Relaxed structures from a DFT study of an adlayer of PF3 on Rh(211)

They can include metastable forms and reference structures, such as a clean host or a free molecule. Learned potentials proposed many of the starting structures, and made any amorphous part.

A slab (F3PRh72), relaxed in rev-vdW-DF2 with the first 36 atoms held:
76
Lattice="10.4379 0 0 -2.0876 10.227 0 0 0 25" pbc="T T F"
Rh 9.394 0.852 6
Rh 7.307 2.557 6
Rh 5.219 4.261 6
Rh 3.131 5.966 6
Rh 1.044 7.67 6
Rh -1.044 9.375 6
Rh 3.479 0 6.778
Rh 1.392 1.704 6.778
Rh -0.696 3.409 6.778
Rh 7.654 5.114 6.778
Rh 5.567 6.818 6.778
Rh 3.479 8.523 6.778
Rh 5.915 0.852 7.556
Rh 3.827 2.557 7.556
Rh 1.74 4.261 7.556
Rh -0.348 5.966 7.556
Rh 8.002 7.67 7.556
Rh 5.915 9.375 7.556
Rh 0 0 8.334
Rh 8.35 1.704 8.334
Rh 6.263 3.409 8.334
Rh 4.175 5.114 8.334
Rh 2.088 6.818 8.334
Rh 0 8.523 8.334
Rh 2.436 0.852 9.112
Rh 0.348 2.557 9.112
Rh 8.698 4.261 9.112
Rh 6.611 5.966 9.112
Rh 4.523 7.67 9.112
Rh 2.436 9.375 9.112
Rh 6.959 0 9.89
Rh 4.871 1.704 9.89
Rh 2.783 3.409 9.89
Rh 0.696 5.114 9.89
Rh -1.392 6.818 9.89
Rh 6.959 8.523 9.89
Rh 9.382 0.838 10.661
Rh 7.294 2.542 10.661
Rh 5.207 4.246 10.654
Rh 3.119 5.953 10.657
Rh 1.033 7.656 10.657
Rh -1.056 9.36 10.655
Rh 1.375 1.68 11.396
Rh 9.727 3.39 11.391
Rh 7.633 5.093 11.396
Rh 5.543 6.797 11.399
Rh 3.462 8.501 11.401
Rh 1.377 10.2 11.4
Rh 5.92 0.843 12.192
Rh 3.836 2.548 12.187
Rh 1.738 4.26 12.177
Rh -0.349 5.964 12.177
Rh 7.993 7.676 12.185
Rh 5.909 9.376 12.187
Rh 10.435 0.003 13.038
Rh 8.355 1.711 13.034
Rh 6.266 3.407 13.037
Rh 4.174 5.106 13.036
Rh 2.087 6.818 13.043
Rh -0.007 8.52 13.037
Rh 2.425 0.843 13.694
Rh 0.34 2.551 13.692
Rh 8.693 4.253 13.692
Rh 6.602 5.954 13.694
Rh 4.518 7.645 13.697
Rh 2.412 9.364 13.698
Rh 4.824 1.67 14.419
Rh 2.744 3.368 14.411
Rh 0.66 5.071 14.418
Rh 9.012 6.773 14.411
Rh 6.932 8.468 14.42
Rh 4.842 10.195 14.481
P 7.104 0.051 16.618
F 8.371 0.747 17.253
F 6.004 0.818 17.463
F 5.037 8.951 17.477

A slab (F3PRh72), relaxed in rev-vdW-DF2 with the first 36 atoms held:
76
Lattice="10.4379 0 0 -2.0876 10.227 0 0 0 25" pbc="T T F"
Rh 9.394 0.852 6
Rh 7.307 2.557 6
Rh 5.219 4.261 6
Rh 3.131 5.966 6
Rh 1.044 7.67 6
Rh -1.044 9.375 6
Rh 3.479 0 6.778
Rh 1.392 1.704 6.778
Rh -0.696 3.409 6.778
Rh 7.654 5.114 6.778
Rh 5.567 6.818 6.778
Rh 3.479 8.523 6.778
Rh 5.915 0.852 7.556
Rh 3.827 2.557 7.556
Rh 1.74 4.261 7.556
Rh -0.348 5.966 7.556
Rh 8.002 7.67 7.556
Rh 5.915 9.375 7.556
Rh 0 0 8.334
Rh 8.35 1.704 8.334
Rh 6.263 3.409 8.334
Rh 4.175 5.114 8.334
Rh 2.088 6.818 8.334
Rh 0 8.523 8.334
Rh 2.436 0.852 9.112
Rh 0.348 2.557 9.112
Rh 8.698 4.261 9.112
Rh 6.611 5.966 9.112
Rh 4.523 7.67 9.112
Rh 2.436 9.375 9.112
Rh 6.959 0 9.89
Rh 4.871 1.704 9.89
Rh 2.783 3.409 9.89
Rh 0.696 5.114 9.89
Rh -1.392 6.818 9.89
Rh 6.959 8.523 9.89
Rh 9.382 0.838 10.661
Rh 7.294 2.542 10.661
Rh 5.207 4.246 10.655
Rh 3.119 5.953 10.657
Rh 1.033 7.656 10.657
Rh -1.056 9.36 10.655
Rh 1.376 1.68 11.396
Rh 9.727 3.39 11.391
Rh 7.633 5.093 11.396
Rh 5.543 6.797 11.399
Rh 3.462 8.501 11.401
Rh 1.376 10.2 11.4
Rh 5.92 0.844 12.19
Rh 3.836 2.548 12.186
Rh 1.738 4.26 12.177
Rh -0.349 5.964 12.177
Rh 7.992 7.677 12.185
Rh 5.908 9.377 12.188
Rh 10.435 0.003 13.038
Rh 8.356 1.711 13.033
Rh 6.267 3.407 13.037
Rh 4.174 5.106 13.036
Rh 2.087 6.818 13.043
Rh -0.007 8.52 13.037
Rh 2.426 0.842 13.694
Rh 0.34 2.55 13.692
Rh 8.694 4.253 13.692
Rh 6.603 5.954 13.694
Rh 4.518 7.645 13.697
Rh 2.412 9.364 13.698
Rh 4.825 1.669 14.419
Rh 2.744 3.368 14.411
Rh 0.661 5.071 14.418
Rh 9.013 6.772 14.411
Rh 6.933 8.469 14.419
Rh 4.843 10.194 14.482
P 7.086 0.086 16.618
F 8.143 1.08 17.237
F 5.838 0.538 17.482
F 5.374 9.035 17.472

A slab (F3PRh72), relaxed in rev-vdW-DF2 with the first 36 atoms held:
76
Lattice="10.4379 0 0 -2.0876 10.227 0 0 0 25" pbc="T T F"
Rh 9.394 0.852 6
Rh 7.307 2.557 6
Rh 5.219 4.261 6
Rh 3.131 5.966 6
Rh 1.044 7.67 6
Rh -1.044 9.375 6
Rh 3.479 0 6.778
Rh 1.392 1.704 6.778
Rh -0.696 3.409 6.778
Rh 7.654 5.114 6.778
Rh 5.567 6.818 6.778
Rh 3.479 8.523 6.778
Rh 5.915 0.852 7.556
Rh 3.827 2.557 7.556
Rh 1.74 4.261 7.556
Rh -0.348 5.966 7.556
Rh 8.002 7.67 7.556
Rh 5.915 9.375 7.556
Rh 0 0 8.334
Rh 8.35 1.704 8.334
Rh 6.263 3.409 8.334
Rh 4.175 5.114 8.334
Rh 2.088 6.818 8.334
Rh 0 8.523 8.334
Rh 2.436 0.852 9.112
Rh 0.348 2.557 9.112
Rh 8.698 4.261 9.112
Rh 6.611 5.966 9.112
Rh 4.523 7.67 9.112
Rh 2.436 9.375 9.112
Rh 6.959 0 9.89
Rh 4.871 1.704 9.89
Rh 2.783 3.409 9.89
Rh 0.696 5.114 9.89
Rh -1.392 6.818 9.89
Rh 6.959 8.523 9.89
Rh 9.382 0.837 10.661
Rh 7.294 2.541 10.654
Rh 5.207 4.248 10.657
Rh 3.121 5.952 10.657
Rh 1.032 7.655 10.655
Rh -1.056 9.361 10.661
Rh 1.376 1.686 11.391
Rh 9.721 3.388 11.396
Rh 7.631 5.093 11.399
Rh 5.549 6.797 11.401
Rh 3.464 8.495 11.4
Rh 1.375 10.202 11.396
Rh 5.923 0.843 12.187
Rh 3.825 2.555 12.177
Rh 1.738 4.26 12.177
Rh -0.358 5.972 12.185
Rh 7.996 7.672 12.187
Rh 5.92 9.366 12.192
Rh 0.005 0.006 13.034
Rh 8.354 1.703 13.037
Rh 6.261 3.401 13.036
Rh 4.175 5.113 13.043
Rh 2.08 6.815 13.037
Rh -0.004 8.525 13.038
Rh 2.427 0.846 13.692
Rh 0.343 2.549 13.692
Rh 8.69 4.249 13.694
Rh 6.606 5.94 13.697
Rh 4.499 7.66 13.699
Rh 2.425 9.365 13.694
Rh 4.831 1.664 14.411
Rh 2.747 3.367 14.418
Rh 0.662 5.068 14.411
Rh 9.019 6.763 14.42
Rh 4.824 10.193 14.418
Rh 6.929 8.49 14.482
P 7.078 8.556 16.621
F 8.368 9.183 17.279
F 7.018 7.225 17.471
F 6.006 9.375 17.454

A slab (F3PRh72), relaxed in rev-vdW-DF2 with the first 36 atoms held:
76
Lattice="10.4379 0 0 -2.0876 10.227 0 0 0 25" pbc="T T F"
Rh 9.394 0.852 6
Rh 7.307 2.557 6
Rh 5.219 4.261 6
Rh 3.131 5.966 6
Rh 1.044 7.67 6
Rh -1.044 9.375 6
Rh 3.479 0 6.778
Rh 1.392 1.704 6.778
Rh -0.696 3.409 6.778
Rh 7.654 5.114 6.778
Rh 5.567 6.818 6.778
Rh 3.479 8.523 6.778
Rh 5.915 0.852 7.556
Rh 3.827 2.557 7.556
Rh 1.74 4.261 7.556
Rh -0.348 5.966 7.556
Rh 8.002 7.67 7.556
Rh 5.915 9.375 7.556
Rh 0 0 8.334
Rh 8.35 1.704 8.334
Rh 6.263 3.409 8.334
Rh 4.175 5.114 8.334
Rh 2.088 6.818 8.334
Rh 0 8.523 8.334
Rh 2.436 0.852 9.112
Rh 0.348 2.557 9.112
Rh 8.698 4.261 9.112
Rh 6.611 5.966 9.112
Rh 4.523 7.67 9.112
Rh 2.436 9.375 9.112
Rh 6.959 0 9.89
Rh 4.871 1.704 9.89
Rh 2.783 3.409 9.89
Rh 0.696 5.114 9.89
Rh -1.392 6.818 9.89
Rh 6.959 8.523 9.89
Rh 9.382 0.838 10.661
Rh 7.294 2.542 10.662
Rh 5.207 4.246 10.654
Rh 3.119 5.953 10.657
Rh 1.033 7.656 10.657
Rh -1.056 9.36 10.654
Rh 1.375 1.679 11.396
Rh 9.727 3.39 11.391
Rh 7.633 5.092 11.396
Rh 5.543 6.797 11.399
Rh 3.462 8.501 11.401
Rh 1.377 10.2 11.4
Rh 5.921 0.843 12.192
Rh 3.836 2.547 12.187
Rh 1.738 4.26 12.177
Rh -0.349 5.964 12.177
Rh 7.993 7.676 12.185
Rh 5.909 9.377 12.187
Rh 10.435 0.003 13.038
Rh 8.355 1.711 13.034
Rh 6.266 3.407 13.037
Rh 4.174 5.106 13.036
Rh 2.087 6.818 13.043
Rh -0.007 8.52 13.037
Rh 2.425 0.842 13.694
Rh 0.34 2.55 13.692
Rh 8.693 4.253 13.692
Rh 6.602 5.954 13.694
Rh 4.518 7.645 13.697
Rh 2.412 9.364 13.698
Rh 4.824 1.67 14.419
Rh 2.744 3.368 14.411
Rh 0.66 5.071 14.418
Rh 9.012 6.773 14.411
Rh 6.932 8.468 14.42
Rh 4.841 10.194 14.482
P 7.091 0.03 16.62
F 8.354 0.72 17.269
F 5.986 0.787 17.466
F 5.021 8.922 17.466

A slab (F3PRh72), relaxed in rev-vdW-DF2 with the first 36 atoms held:
76
Lattice="10.4379 0 0 -2.0876 10.227 0 0 0 25" pbc="T T F"
Rh 9.394 0.852 6
Rh 7.307 2.557 6
Rh 5.219 4.261 6
Rh 3.131 5.966 6
Rh 1.044 7.67 6
Rh -1.044 9.375 6
Rh 3.479 0 6.778
Rh 1.392 1.704 6.778
Rh -0.696 3.409 6.778
Rh 7.654 5.114 6.778
Rh 5.567 6.818 6.778
Rh 3.479 8.523 6.778
Rh 5.915 0.852 7.556
Rh 3.827 2.557 7.556
Rh 1.74 4.261 7.556
Rh -0.348 5.966 7.556
Rh 8.002 7.67 7.556
Rh 5.915 9.375 7.556
Rh 0 0 8.334
Rh 8.35 1.704 8.334
Rh 6.263 3.409 8.334
Rh 4.175 5.114 8.334
Rh 2.088 6.818 8.334
Rh 0 8.523 8.334
Rh 2.436 0.852 9.112
Rh 0.348 2.557 9.112
Rh 8.698 4.261 9.112
Rh 6.611 5.966 9.112
Rh 4.523 7.67 9.112
Rh 2.436 9.375 9.112
Rh 6.959 0 9.89
Rh 4.871 1.704 9.89
Rh 2.783 3.409 9.89
Rh 0.696 5.114 9.89
Rh -1.392 6.818 9.89
Rh 6.959 8.523 9.89
Rh 9.382 0.837 10.662
Rh 7.295 2.542 10.661
Rh 5.207 4.247 10.655
Rh 3.12 5.953 10.657
Rh 1.033 7.656 10.657
Rh -1.056 9.36 10.654
Rh 1.375 1.68 11.396
Rh 9.727 3.39 11.391
Rh 7.633 5.093 11.396
Rh 5.543 6.798 11.4
Rh 3.462 8.501 11.401
Rh 1.376 10.2 11.399
Rh 5.918 0.847 12.187
Rh 3.835 2.549 12.185
Rh 1.738 4.26 12.177
Rh -0.349 5.964 12.177
Rh 7.992 7.676 12.187
Rh 5.904 9.379 12.192
Rh 10.435 0.003 13.037
Rh 8.355 1.71 13.034
Rh 6.266 3.406 13.038
Rh 4.174 5.106 13.037
Rh 2.087 6.818 13.043
Rh -0.007 8.519 13.036
Rh 2.426 0.842 13.694
Rh 0.341 2.55 13.692
Rh 8.694 4.252 13.692
Rh 6.603 5.954 13.694
Rh 4.517 7.645 13.698
Rh 2.412 9.365 13.697
Rh 4.823 1.667 14.42
Rh 2.746 3.366 14.411
Rh 0.661 5.07 14.418
Rh 9.014 6.771 14.411
Rh 6.934 8.47 14.419
Rh 4.845 10.191 14.482
P 6.959 0.139 16.62
F 7.346 1.525 17.269
F 5.861 9.461 17.465
F 3.568 10.08 17.466

A slab (F6P2Rh72), relaxed in rev-vdW-DF2 with the first 36 atoms held:
80
Lattice="10.4379 0 0 -2.0876 10.227 0 0 0 25" pbc="T T F"
Rh 9.394 0.852 6
Rh 7.307 2.557 6
Rh 5.219 4.261 6
Rh 3.131 5.966 6
Rh 1.044 7.67 6
Rh -1.044 9.375 6
Rh 3.479 0 6.778
Rh 1.392 1.704 6.778
Rh -0.696 3.409 6.778
Rh 7.654 5.114 6.778
Rh 5.567 6.818 6.778
Rh 3.479 8.523 6.778
Rh 5.915 0.852 7.556
Rh 3.827 2.557 7.556
Rh 1.74 4.261 7.556
Rh -0.348 5.966 7.556
Rh 8.002 7.67 7.556
Rh 5.915 9.375 7.556
Rh 0 0 8.334
Rh 8.35 1.704 8.334
Rh 6.263 3.409 8.334
Rh 4.175 5.114 8.334
Rh 2.088 6.818 8.334
Rh 0 8.523 8.334
Rh 2.436 0.852 9.112
Rh 0.348 2.557 9.112
Rh 8.698 4.261 9.112
Rh 6.611 5.966 9.112
Rh 4.523 7.67 9.112
Rh 2.436 9.375 9.112
Rh 6.959 0 9.89
Rh 4.871 1.704 9.89
Rh 2.783 3.409 9.89
Rh 0.696 5.114 9.89
Rh -1.392 6.818 9.89
Rh 6.959 8.523 9.89
Rh 9.381 0.838 10.662
Rh 7.295 2.541 10.655
Rh 5.205 4.247 10.655
Rh 3.12 5.95 10.662
Rh 1.032 7.655 10.658
Rh -1.056 9.36 10.658
Rh 1.373 1.69 11.396
Rh 9.724 3.391 11.403
Rh 7.635 5.089 11.405
Rh 5.553 6.796 11.403
Rh 3.469 8.501 11.396
Rh 1.375 10.206 11.398
Rh 5.925 0.844 12.186
Rh 3.817 2.564 12.187
Rh 1.729 4.267 12.194
Rh -0.353 5.972 12.194
Rh 8.008 7.666 12.193
Rh 5.922 9.366 12.192
Rh 0.006 0 13.029
Rh 8.355 1.704 13.04
Rh 6.257 3.401 13.033
Rh 4.174 5.118 13.04
Rh 2.086 6.823 13.031
Rh 0.003 8.526 13.034
Rh 2.429 0.845 13.694
Rh 0.346 2.533 13.699
Rh 8.675 4.249 13.699
Rh 6.603 5.942 13.699
Rh 4.501 7.663 13.698
Rh 2.43 9.366 13.694
Rh 4.837 1.661 14.41
Rh 2.761 3.357 14.424
Rh 9.007 6.772 14.424
Rh 4.827 10.192 14.424
Rh 0.672 5.075 14.48
Rh 6.929 8.495 14.478
P 0.627 5.255 16.621
P 7.174 8.592 16.61
F 8.242 9.596 17.189
F 0.714 6.687 17.28
F -0.605 4.703 17.435
F 7.6 7.312 17.435
F 1.769 4.567 17.474
F 5.955 9.021 17.521

A slab (F6P2Rh72), relaxed in rev-vdW-DF2 with the first 36 atoms held:
80
Lattice="10.4379 0 0 -2.0876 10.227 0 0 0 25" pbc="T T F"
Rh 9.394 0.852 6
Rh 7.307 2.557 6
Rh 5.219 4.261 6
Rh 3.131 5.966 6
Rh 1.044 7.67 6
Rh -1.044 9.375 6
Rh 3.479 0 6.778
Rh 1.392 1.704 6.778
Rh -0.696 3.409 6.778
Rh 7.654 5.114 6.778
Rh 5.567 6.818 6.778
Rh 3.479 8.523 6.778
Rh 5.915 0.852 7.556
Rh 3.827 2.557 7.556
Rh 1.74 4.261 7.556
Rh -0.348 5.966 7.556
Rh 8.002 7.67 7.556
Rh 5.915 9.375 7.556
Rh 0 0 8.334
Rh 8.35 1.704 8.334
Rh 6.263 3.409 8.334
Rh 4.175 5.114 8.334
Rh 2.088 6.818 8.334
Rh 0 8.523 8.334
Rh 2.436 0.852 9.112
Rh 0.348 2.557 9.112
Rh 8.698 4.261 9.112
Rh 6.611 5.966 9.112
Rh 4.523 7.67 9.112
Rh 2.436 9.375 9.112
Rh 6.959 0 9.89
Rh 4.871 1.704 9.89
Rh 2.783 3.409 9.89
Rh 0.696 5.114 9.89
Rh -1.392 6.818 9.89
Rh 6.959 8.523 9.89
Rh 9.381 0.838 10.662
Rh 7.295 2.541 10.655
Rh 5.206 4.247 10.655
Rh 3.12 5.95 10.662
Rh 1.032 7.655 10.658
Rh -1.056 9.36 10.659
Rh 1.373 1.69 11.396
Rh 9.724 3.391 11.403
Rh 7.634 5.09 11.405
Rh 5.553 6.797 11.403
Rh 3.469 8.501 11.396
Rh 1.375 10.207 11.398
Rh 5.924 0.844 12.186
Rh 3.817 2.565 12.186
Rh 1.729 4.267 12.194
Rh -0.354 5.971 12.193
Rh 8.009 7.667 12.195
Rh 5.922 9.367 12.193
Rh 0.006 -0.001 13.031
Rh 8.356 1.704 13.04
Rh 6.257 3.402 13.033
Rh 4.173 5.118 13.04
Rh 2.087 6.824 13.029
Rh 0.003 8.526 13.034
Rh 2.429 0.845 13.694
Rh 0.345 2.533 13.698
Rh 8.677 4.249 13.699
Rh 6.603 5.941 13.698
Rh 4.5 7.664 13.699
Rh 2.429 9.367 13.694
Rh 4.836 1.663 14.41
Rh 2.758 3.359 14.424
Rh 9.009 6.771 14.424
Rh 4.824 10.195 14.424
Rh 0.675 5.079 14.478
Rh 6.924 8.489 14.482
P 0.695 5.345 16.61
P 7.066 8.469 16.625
F 1.429 6.611 17.196
F 8.451 8.773 17.317
F -0.656 5.476 17.422
F 6.695 7.16 17.424
F 1.376 4.253 17.528
F 6.19 9.485 17.465

A slab (F6P2Rh72), relaxed in rev-vdW-DF2 with the first 36 atoms held:
80
Lattice="10.4379 0 0 -2.0876 10.227 0 0 0 25" pbc="T T F"
Rh 9.394 0.852 6
Rh 7.307 2.557 6
Rh 5.219 4.261 6
Rh 3.131 5.966 6
Rh 1.044 7.67 6
Rh -1.044 9.375 6
Rh 3.479 0 6.778
Rh 1.392 1.704 6.778
Rh -0.696 3.409 6.778
Rh 7.654 5.114 6.778
Rh 5.567 6.818 6.778
Rh 3.479 8.523 6.778
Rh 5.915 0.852 7.556
Rh 3.827 2.557 7.556
Rh 1.74 4.261 7.556
Rh -0.348 5.966 7.556
Rh 8.002 7.67 7.556
Rh 5.915 9.375 7.556
Rh 0 0 8.334
Rh 8.35 1.704 8.334
Rh 6.263 3.409 8.334
Rh 4.175 5.114 8.334
Rh 2.088 6.818 8.334
Rh 0 8.523 8.334
Rh 2.436 0.852 9.112
Rh 0.348 2.557 9.112
Rh 8.698 4.261 9.112
Rh 6.611 5.966 9.112
Rh 4.523 7.67 9.112
Rh 2.436 9.375 9.112
Rh 6.959 0 9.89
Rh 4.871 1.704 9.89
Rh 2.783 3.409 9.89
Rh 0.696 5.114 9.89
Rh -1.392 6.818 9.89
Rh 6.959 8.523 9.89
Rh 9.381 0.838 10.662
Rh 7.295 2.541 10.655
Rh 5.205 4.247 10.655
Rh 3.12 5.95 10.662
Rh 1.032 7.655 10.658
Rh -1.056 9.36 10.658
Rh 1.373 1.69 11.396
Rh 9.724 3.391 11.403
Rh 7.635 5.089 11.405
Rh 5.553 6.796 11.403
Rh 3.469 8.501 11.396
Rh 1.375 10.206 11.398
Rh 5.925 0.844 12.186
Rh 3.817 2.564 12.186
Rh 1.73 4.267 12.194
Rh -0.353 5.971 12.194
Rh 8.008 7.666 12.193
Rh 5.922 9.366 12.193
Rh 0.006 0 13.029
Rh 8.355 1.704 13.04
Rh 6.257 3.401 13.033
Rh 4.174 5.118 13.04
Rh 2.086 6.823 13.031
Rh 0.003 8.526 13.034
Rh 2.429 0.844 13.694
Rh 0.346 2.533 13.698
Rh 8.675 4.249 13.699
Rh 6.603 5.942 13.699
Rh 4.5 7.663 13.698
Rh 2.43 9.367 13.694
Rh 4.837 1.661 14.41
Rh 2.761 3.357 14.424
Rh 9.007 6.772 14.424
Rh 4.827 10.192 14.424
Rh 0.672 5.074 14.481
Rh 6.929 8.495 14.478
P 0.627 5.242 16.622
P 7.17 8.581 16.611
F 8.261 9.556 17.197
F 0.674 6.672 17.291
F -0.589 4.651 17.434
F 7.561 7.288 17.434
F 1.789 4.582 17.47
F 5.959 9.039 17.519

A slab (F6P2Rh72), relaxed in rev-vdW-DF2 with the first 36 atoms held:
80
Lattice="10.4379 0 0 -2.0876 10.227 0 0 0 25" pbc="T T F"
Rh 9.394 0.852 6
Rh 7.307 2.557 6
Rh 5.219 4.261 6
Rh 3.131 5.966 6
Rh 1.044 7.67 6
Rh -1.044 9.375 6
Rh 3.479 0 6.778
Rh 1.392 1.704 6.778
Rh -0.696 3.409 6.778
Rh 7.654 5.114 6.778
Rh 5.567 6.818 6.778
Rh 3.479 8.523 6.778
Rh 5.915 0.852 7.556
Rh 3.827 2.557 7.556
Rh 1.74 4.261 7.556
Rh -0.348 5.966 7.556
Rh 8.002 7.67 7.556
Rh 5.915 9.375 7.556
Rh 0 0 8.334
Rh 8.35 1.704 8.334
Rh 6.263 3.409 8.334
Rh 4.175 5.114 8.334
Rh 2.088 6.818 8.334
Rh 0 8.523 8.334
Rh 2.436 0.852 9.112
Rh 0.348 2.557 9.112
Rh 8.698 4.261 9.112
Rh 6.611 5.966 9.112
Rh 4.523 7.67 9.112
Rh 2.436 9.375 9.112
Rh 6.959 0 9.89
Rh 4.871 1.704 9.89
Rh 2.783 3.409 9.89
Rh 0.696 5.114 9.89
Rh -1.392 6.818 9.89
Rh 6.959 8.523 9.89
Rh 9.381 0.838 10.662
Rh 7.295 2.541 10.655
Rh 5.206 4.247 10.655
Rh 3.12 5.95 10.662
Rh 1.032 7.655 10.658
Rh -1.056 9.36 10.658
Rh 1.373 1.69 11.397
Rh 9.724 3.391 11.403
Rh 7.635 5.089 11.405
Rh 5.553 6.796 11.403
Rh 3.469 8.501 11.396
Rh 1.375 10.206 11.398
Rh 5.924 0.844 12.186
Rh 3.817 2.565 12.186
Rh 1.73 4.266 12.193
Rh -0.353 5.971 12.193
Rh 8.009 7.666 12.194
Rh 5.922 9.366 12.194
Rh 0.006 -0.001 13.031
Rh 8.355 1.704 13.04
Rh 6.256 3.401 13.033
Rh 4.173 5.118 13.04
Rh 2.087 6.824 13.029
Rh 0.003 8.526 13.034
Rh 2.429 0.845 13.694
Rh 0.345 2.533 13.698
Rh 8.676 4.249 13.699
Rh 6.603 5.941 13.699
Rh 4.5 7.663 13.699
Rh 2.429 9.367 13.694
Rh 4.836 1.662 14.41
Rh 2.759 3.359 14.424
Rh 9.009 6.77 14.424
Rh 4.825 10.194 14.424
Rh 0.675 5.079 14.478
Rh 6.926 8.491 14.48
P 0.701 5.344 16.61
P 7.105 8.486 16.621
F 1.403 6.63 17.192
F 8.497 8.821 17.286
F -0.646 5.432 17.433
F 6.772 7.178 17.437
F 1.423 4.271 17.521
F 6.226 9.492 17.469

A slab (F9P3Rh72), relaxed in rev-vdW-DF2 with the first 36 atoms held:
84
Lattice="10.4379 0 0 -2.0876 10.227 0 0 0 25" pbc="T T F"
Rh 9.394 0.852 6
Rh 7.307 2.557 6
Rh 5.219 4.261 6
Rh 3.131 5.966 6
Rh 1.044 7.67 6
Rh -1.044 9.375 6
Rh 3.479 0 6.778
Rh 1.392 1.704 6.778
Rh -0.696 3.409 6.778
Rh 7.654 5.114 6.778
Rh 5.567 6.818 6.778
Rh 3.479 8.523 6.778
Rh 5.915 0.852 7.556
Rh 3.827 2.557 7.556
Rh 1.74 4.261 7.556
Rh -0.348 5.966 7.556
Rh 8.002 7.67 7.556
Rh 5.915 9.375 7.556
Rh 0 0 8.334
Rh 8.35 1.704 8.334
Rh 6.263 3.409 8.334
Rh 4.175 5.114 8.334
Rh 2.088 6.818 8.334
Rh 0 8.523 8.334
Rh 2.436 0.852 9.112
Rh 0.348 2.557 9.112
Rh 8.698 4.261 9.112
Rh 6.611 5.966 9.112
Rh 4.523 7.67 9.112
Rh 2.436 9.375 9.112
Rh 6.959 0 9.89
Rh 4.871 1.704 9.89
Rh 2.783 3.409 9.89
Rh 0.696 5.114 9.89
Rh -1.392 6.818 9.89
Rh 6.959 8.523 9.89
Rh 9.379 0.836 10.66
Rh 7.294 2.539 10.66
Rh 5.206 4.247 10.659
Rh 3.12 5.95 10.659
Rh 1.032 7.656 10.658
Rh -1.055 9.36 10.658
Rh 1.376 1.687 11.402
Rh 9.727 3.391 11.405
Rh 7.639 5.095 11.402
Rh 5.553 6.801 11.405
Rh 3.466 8.505 11.403
Rh 1.378 10.21 11.405
Rh 5.916 0.852 12.205
Rh 3.821 2.565 12.194
Rh 1.742 4.26 12.199
Rh -0.352 5.971 12.194
Rh 8.012 7.666 12.193
Rh 5.914 9.375 12.206
Rh 0.001 -0.001 13.028
Rh 8.354 1.709 13.037
Rh 6.262 3.41 13.028
Rh 4.179 5.118 13.037
Rh 2.088 6.818 13.027
Rh 0.004 8.527 13.037
Rh 2.414 0.845 13.699
Rh 0.343 2.534 13.7
Rh 8.677 4.252 13.699
Rh 6.608 5.943 13.699
Rh 4.501 7.661 13.701
Rh 2.432 9.351 13.701
Rh 2.745 3.366 14.427
Rh 9.011 6.77 14.428
Rh 4.837 10.184 14.43
Rh 4.845 1.669 14.479
Rh 0.673 5.083 14.475
Rh 6.932 8.491 14.479
P 4.793 1.885 16.619
P 0.768 5.325 16.608
P 7.177 8.478 16.616
F 5.005 3.314 17.25
F 1.478 6.612 17.177
F 8.585 8.83 17.235
F 3.506 1.462 17.426
F 6.887 7.163 17.434
F 5.856 1.108 17.491
F 1.528 4.25 17.485
F -0.554 5.394 17.47
F 6.312 9.471 17.488

A slab (F9P3Rh72), relaxed in rev-vdW-DF2 with the first 36 atoms held:
84
Lattice="10.4379 0 0 -2.0876 10.227 0 0 0 25" pbc="T T F"
Rh 9.394 0.852 6
Rh 7.307 2.557 6
Rh 5.219 4.261 6
Rh 3.131 5.966 6
Rh 1.044 7.67 6
Rh -1.044 9.375 6
Rh 3.479 0 6.778
Rh 1.392 1.704 6.778
Rh -0.696 3.409 6.778
Rh 7.654 5.114 6.778
Rh 5.567 6.818 6.778
Rh 3.479 8.523 6.778
Rh 5.915 0.852 7.556
Rh 3.827 2.557 7.556
Rh 1.74 4.261 7.556
Rh -0.348 5.966 7.556
Rh 8.002 7.67 7.556
Rh 5.915 9.375 7.556
Rh 0 0 8.334
Rh 8.35 1.704 8.334
Rh 6.263 3.409 8.334
Rh 4.175 5.114 8.334
Rh 2.088 6.818 8.334
Rh 0 8.523 8.334
Rh 2.436 0.852 9.112
Rh 0.348 2.557 9.112
Rh 8.698 4.261 9.112
Rh 6.611 5.966 9.112
Rh 4.523 7.67 9.112
Rh 2.436 9.375 9.112
Rh 6.959 0 9.89
Rh 4.871 1.704 9.89
Rh 2.783 3.409 9.89
Rh 0.696 5.114 9.89
Rh -1.392 6.818 9.89
Rh 6.959 8.523 9.89
Rh 9.381 0.837 10.659
Rh 7.295 2.54 10.659
Rh 5.206 4.246 10.659
Rh 3.119 5.949 10.659
Rh 1.031 7.655 10.659
Rh -1.056 9.358 10.659
Rh 1.377 1.687 11.402
Rh 9.728 3.392 11.405
Rh 7.64 5.096 11.402
Rh 5.553 6.801 11.405
Rh 3.464 8.505 11.402
Rh 1.377 10.21 11.405
Rh 5.918 0.851 12.2
Rh 3.823 2.563 12.197
Rh 1.743 4.26 12.2
Rh -0.352 5.972 12.197
Rh 8.006 7.669 12.2
Rh 5.91 9.381 12.197
Rh 0 0 13.028
Rh 8.355 1.709 13.037
Rh 6.263 3.409 13.028
Rh 4.18 5.118 13.037
Rh 2.088 6.818 13.028
Rh 0.004 8.527 13.037
Rh 2.415 0.844 13.699
Rh 0.344 2.533 13.701
Rh 8.678 4.253 13.699
Rh 6.607 5.942 13.701
Rh 4.502 7.662 13.699
Rh 2.432 9.351 13.701
Rh 2.75 3.364 14.428
Rh 9.012 6.773 14.428
Rh 4.837 10.182 14.428
Rh 4.848 1.669 14.478
Rh 0.673 5.078 14.478
Rh 6.936 8.488 14.478
P 4.891 1.843 16.62
P 0.717 5.252 16.62
P 6.982 8.664 16.62
F 5.206 3.247 17.262
F 1.032 6.657 17.261
F 7.296 10.07 17.258
F 5.943 0.993 17.443
F 1.769 4.403 17.442
F 8.035 7.817 17.442
F 3.616 1.477 17.471
F -0.558 4.888 17.472
F 5.707 8.3 17.473
